Crystal record: BaMgTe2 (Cmcm)

This crystal was derived from BaMgS2 (Cmcm; itself a constructed crystal) by replacing S by Te.

Our DFT code relaxed the cell in HSE06, with our DFT code's soft PAW datasets, plane waves to 420 eV, Gaussian smearing of 0.02 eV. That geometry also served for G0W0@PBEsol (VASP). A copy was also relaxed with r2SCAN (our DFT code).

Computing times, on virtual CPUs of a shared AMD EPYC server
Method | k-points | One run
HSE06 (our DFT code) | 7×7×4 | 54 s on 8 CPUs
HSE06 (VASP) | 4×4×2 | not given
r2SCAN (our DFT code) | 7×7×4 | 80 s on 1 CPU
MGGAC (VASP) | 7×7×4 | not given
HSE03 (VASP) | 4×4×2 | not given
G0W0@PBEsol (VASP) | 3×3×2 | not given
evGW0@r2SCAN (VASP) | 3×3×1 | not given
One run is the wall time to compute the 8-atom cell from scratch, at fixed geometry with those k-points, plus any analysis of its bands, orbitals and charges, which differs between methods. Semilocal runs correct the energies, forces and stresses of HSE06 (VASP) for a coarse k-mesh, and a single run's time leaves them out.

A machine-learned potential finds that this structure, once disturbed, distorts and gains at least 17 meV per atom. The G0W0@PBEsol k-mesh misses a band edge, which was reached by a step of 0.16 eV along the r2SCAN bands. Spin-orbit coupling is left out of the properties listed below, though the crystal holds Te.

Band gap (eV): HSE06 gives 2.11, G0W0@PBEsol gives 2.33, r2SCAN gives 1.82
Formation energy (eV/atom): HSE06 gives −1.492, r2SCAN gives −1.543
Volume per atom (Å³): HSE06 gives 36.81, r2SCAN gives 37.05
Harmonic-mean electron mass (m_e): r2SCAN gives 0.414
Harmonic-mean hole mass (m_e): r2SCAN gives 0.52

In HSE06 the gap is indirect; the valence edge is mainly Te p; the conduction edge is mainly Ba d and Te d. The self-consistent evGW0@r2SCAN in the program VASP gives a band gap of 2.54 eV. GLLB-SC in the program GPAW has no result, as it failed a test of convergence.

At 0 K, PBEsol in our DFT code finds it unstable against strain.

{"space_group": "Cmcm (No. 63)", "abc_angstrom": [4.62, 15.689, 8.125], "angles": [90, 90, 90], "sites": [["Mg", "4c", 0, 0.1209, 0.75], ["Te", "4a", 0, 0, 0], ["Te", "4c", 0, 0.2828, 0.25], ["Ba", "4c", 0, 0.6145, 0.25]]}

Ba has 6 Te at 3.51 to 3.56 Å; Mg has 4 Te at 2.76 to 2.78 Å.